Relaxed crystal structures

Cs2NaSbCl6 (R3m), relaxed in r2SCAN+rVV10:
{"group": "R3m", "cell": {"a": 7.888, "c": 24.579}, "sites": [["Cs", "3a", 0, 0, 0.25], ["Cs", "3a", 0, 0, 0.9062], ["Na", "3a", 0, 0, 0.4051], ["Sb", "3a", 0, 0, 0.081], ["Cl", "9b", 0.1635, 0.8365, 1.0153], ["Cl", "9b", 0.8454, 0.1546, 0.1419]]}

CsGeSbCl6 (R3), relaxed in r2SCAN+rVV10:
{"group": "R3", "cell": {"a": 7.625, "c": 18.711}, "sites": [["Cs", "3a", 0, 0, 0.742], ["Ge", "3a", 0, 0, 0.5046], ["Sb", "3a", 0, 0, -0.0096], ["Cl", "9b", 0.1201, 0.3055, 0.0609], ["Cl", "9b", 0.8837, 0.6265, 0.9025]]}

CsGeSbCl6 (R3m), relaxed in r2SCAN+rVV10:
{"group": "R3m", "cell": {"a": 7.598, "c": 19.19}, "sites": [["Cs", "3a", 0, 0, 0], ["Ge", "3a", 0, 0, 0.2656], ["Sb", "3a", 0, 0, 0.7572], ["Cl", "9b", 0.1534, 0.8466, 0.3279], ["Cl", "9b", 0.1548, 0.8452, 0.8254]]}

Cs2SbI2Cl3 (Cm), relaxed in r2SCAN:
{"group": "Cm", "cell": {"a": 12.647, "b": 8.544, "c": 8.278, "beta": 128.25}, "sites": [["Cs", "2a", 0.5, 0, 0], ["Cs", "2a", 0.0041, 0, 0.5404], ["Sb", "2a", 0.2541, 0, 0.2918], ["Cl", "2a", 0.4938, 0, 0.5252], ["Cl", "4b", 0.2536, 0.2146, 0.512], ["I", "4b", 0.2669, 0.2518, 1.0383]]}

CsAlSbI7 (P3m1), relaxed in r2SCAN+rVV10:
{"group": "P3m1", "cell": {"a": 8.388, "c": 7.248}, "sites": [["Cs", "1a", 0, 0, 0], ["Al", "1b", "1/3", "2/3", 0.1873], ["Sb", "1c", "2/3", "1/3", 0.7055], ["I", "1b", "1/3", "2/3", 0.5315], ["I", "3d", 0.4981, 0.5019, 0.0598], ["I", "3d", 0.8378, 0.1622, 0.5376]]}

CsAlSbBr7 (Cm), relaxed in r2SCAN:
{"group": "Cm", "cell": {"a": 14.402, "b": 7.872, "c": 7.129, "beta": 108.36}, "sites": [["Cs", "2a", 0.995, 0, 0.97], ["Al", "2a", 0.7119, 0, 0.1659], ["Sb", "2a", 0.4156, 0, 0.372], ["Br", "2a", 0.7668, 0, 0.5013], ["Br", "2a", 0.5416, 0, 0.042], ["Br", "4b", 0.7642, 0.2372, 0.0318], ["Br", "2a", 0.3084, 0, 0.5931], ["Br", "4b", 0.5278, 0.2486, 0.5331]]}

CsAlSbI7 (Cm), relaxed in r2SCAN+rVV10:
{"group": "Cm", "cell": {"a": 14.741, "b": 8.398, "c": 7.409, "beta": 109.01}, "sites": [["Cs", "2a", 0.995, 0, 0.96], ["Al", "2a", 0.6846, 0, 0.0845], ["Sb", "2a", 0.3812, 0, 0.274], ["I", "2a", 0.7401, 0, 0.439], ["I", "2a", 0.5004, 0, -0.0585], ["I", "4b", 0.7406, 0.2421, -0.0651], ["I", "2a", 0.2474, 0, 0.4655], ["I", "4b", 0.4962, 0.2581, 0.4546]]}

CsGaSbBr7 (Cm), relaxed in r2SCAN+rVV10:
{"group": "Cm", "cell": {"a": 13.825, "b": 7.822, "c": 6.846, "beta": 109}, "sites": [["Cs", "2a", 0.995, 0, 0.965], ["Ga", "2a", 0.6889, 0, 0.106], ["Sb", "2a", 0.3865, 0, 0.3004], ["Br", "2a", 0.7447, 0, 0.4586], ["Br", "2a", 0.5087, 0, 0.9664], ["Br", "4b", 0.7425, 0.2385, 0.9565], ["Br", "2a", 0.2618, 0, 0.505], ["Br", "4b", 0.501, 0.2533, 0.4778]]}

CsGaSbBr7 (Cm), relaxed in r2SCAN:
{"group": "Cm", "cell": {"a": 14.407, "b": 7.901, "c": 7.067, "beta": 108.25}, "sites": [["Cs", "2a", 0.995, 0, 0.97], ["Ga", "2a", 0.707, 0, 0.1576], ["Sb", "2a", 0.4096, 0, 0.3566], ["Br", "2a", 0.7609, 0, 0.4992], ["Br", "2a", 0.5348, 0, 0.0268], ["Br", "4b", 0.7598, 0.2386, 0.0183], ["Br", "2a", 0.3014, 0, 0.5786], ["Br", "4b", 0.521, 0.2489, 0.5195]]}

CsInSbBr7 (Cm), relaxed in r2SCAN+rVV10:
{"group": "Cm", "cell": {"a": 13.962, "b": 7.906, "c": 6.964, "beta": 109.97}, "sites": [["Cs", "2a", 0.995, 0, 0.965], ["In", "2a", 0.6914, 0, 0.1278], ["Sb", "2a", 0.3858, 0, 0.3038], ["Br", "2a", 0.7495, 0, 0.5036], ["Br", "2a", 0.4983, 0, 0.9666], ["Br", "4b", 0.7447, 0.2508, 0.9594], ["Br", "2a", 0.2566, 0, 0.4912], ["Br", "4b", 0.499, 0.2531, 0.4841]]}

CsGaSbBr7 (P21/m), relaxed in r2SCAN+rVV10:
{"group": "P2_1/m", "cell": {"a": 18.151, "b": 8.087, "c": 6.46, "beta": 132.58}, "sites": [["Cs", "2e", 0.6562, 0.25, 0.0622], ["Ga", "2e", 0.3299, 0.25, 0.314], ["Sb", "2e", -0.0106, 0.25, 0.4869], ["Br", "2e", 0.3267, 0.25, -0.0517], ["Br", "2e", 0.1692, 0.25, 0.1535], ["Br", "4f", 0.4142, 0.0119, 0.5885], ["Br", "2e", 0.8341, 0.25, 0.957], ["Br", "4f", 0.087, -0.0252, 0.4089]]}

CsGaSbBr7 (Pnma), relaxed in r2SCAN+rVV10:
{"group": "Pnma", "cell": {"a": 26.774, "b": 8.08, "c": 6.463}, "sites": [["Cs", "4c", 0.3276, 0.25, 0.7907], ["Ga", "4c", 0.1646, 0.25, 0.6851], ["Sb", "4c", 0.9944, 0.25, 0.507], ["Br", "4c", 0.1636, 0.25, 0.3256], ["Br", "4c", 0.0845, 0.25, 0.8308], ["Br", "8d", 0.2068, 0.0114, 0.7974], ["Br", "4c", 0.9173, 0.25, 0.2705], ["Br", "8d", 0.0438, 0.9752, 0.2442]]}

CsGaSbBr7 (Cmc21), relaxed in r2SCAN+rVV10:
{"group": "Cmc2_1", "cell": {"a": 7.828, "b": 15.907, "c": 11.309}, "sites": [["Cs", "4a", 0, 0.39, 0], ["Ga", "4a", 0, 0.7495, 0.1179], ["Sb", "4a", 0, 0.1045, 0.2218], ["Br", "4a", 0, 0.6362, -0.0077], ["Br", "4a", 0, 0.8768, 0.0118], ["Br", "8b", 0.2369, 0.7584, 0.2457], ["Br", "4a", 0, 0.1153, 0.9987], ["Br", "8b", 0.252, 0.0002, 0.2489]]}
